RaMgAsH (P3m1)

The starting structure is a guess, made by putting other elements into another crystal's structure, with its cell estimated from like compounds, by learned potentials and a fit to DFT's volumes.

How was it computed?
We optimised the atoms and lattice with plane-wave r2SCAN in VASP, keeping the symmetry. We then ran r2SCAN+SOC (VASP) on the result. For comparison we relaxed it with the hybrid HSE06 (VASP) and PBEsol (VASP).

Computing times, on virtual CPUs of a shared Intel Xeon server
Method | k-points | One run
r2SCAN (VASP) | 7×7×6 | 89 s on 1 CPU
PBEsol (VASP) | 7×7×6 | 57 s on 1 CPU
SCAN+rVV10 (VASP) | 7×7×6 | 2.3 min on 1 CPU
r2SCAN+SOC (VASP) | 7×7×6 | 13 min on 1 CPU
DD-RSH-CAM (VASP) | 4×4×3 | 2.2 min on 1 CPU
HSE06 (VASP) | 4×4×3 | 2.5 min on 1 CPU
One run is the wall time to compute the 4-atom cell from scratch, at fixed geometry with those k-points, plus any analysis of its bands, orbitals and charges, which differs between methods. One run of DD-RSH-CAM (VASP) leaves out the run for its permittivity. Semilocal runs correct the energies, forces and stresses of HSE06 (VASP) for a coarse k-mesh, and a single run's time leaves them out.

The HSE06 k-mesh is coarse, which can put its gap about 0.05 eV off.

Where are the atoms?
The crystal is trigonal, P3m1 (No. 156), with a = 4.558 Å, c = 5.335 Å. Its sites are H 1b (1/3, 2/3, 0.105); Mg 1b (1/3, 2/3, 0.462); As 1c (2/3, 1/3, 0.544); Ra 1a (0, 0, 0.999). Ra has 3 H at 2.69 Å; Mg has 3 As at 2.67 and 1 H at 1.90 Å.

What is known of its stability?
At 0 K, PBEsol finds no imaginary vibration at the zone centre.

What does the calculation predict?
Property | r2SCAN | HSE06 | PBEsol | r2SCAN+SOC
Band gap (eV) | 2.32 | 2.57 | 1.69 | 2.25
Formation energy (eV/atom) | −0.919 | −0.857 | −0.763 | n/a
Volume per atom (Å³) | 24.00 | 23.77 | 23.03 | n/a
Bulk modulus (GPa) | 41 | n/a | 40 | n/a
Harmonic-mean electron mass (m_e) | 0.332 | 0.302 | n/a | 0.332
Harmonic-mean hole mass (m_e) | 0.90 | 0.79 | 0.62 | 0.80
Shear modulus (GPa) | 27 | n/a | 26 | n/a
Debye temperature from elasticity (K) | 251 | n/a | 246 | n/a
Highest TO phonon at Γ (cm⁻¹) | n/a | n/a | 949 | n/a

In r2SCAN the gap is indirect; the valence edge is mainly As p and H s.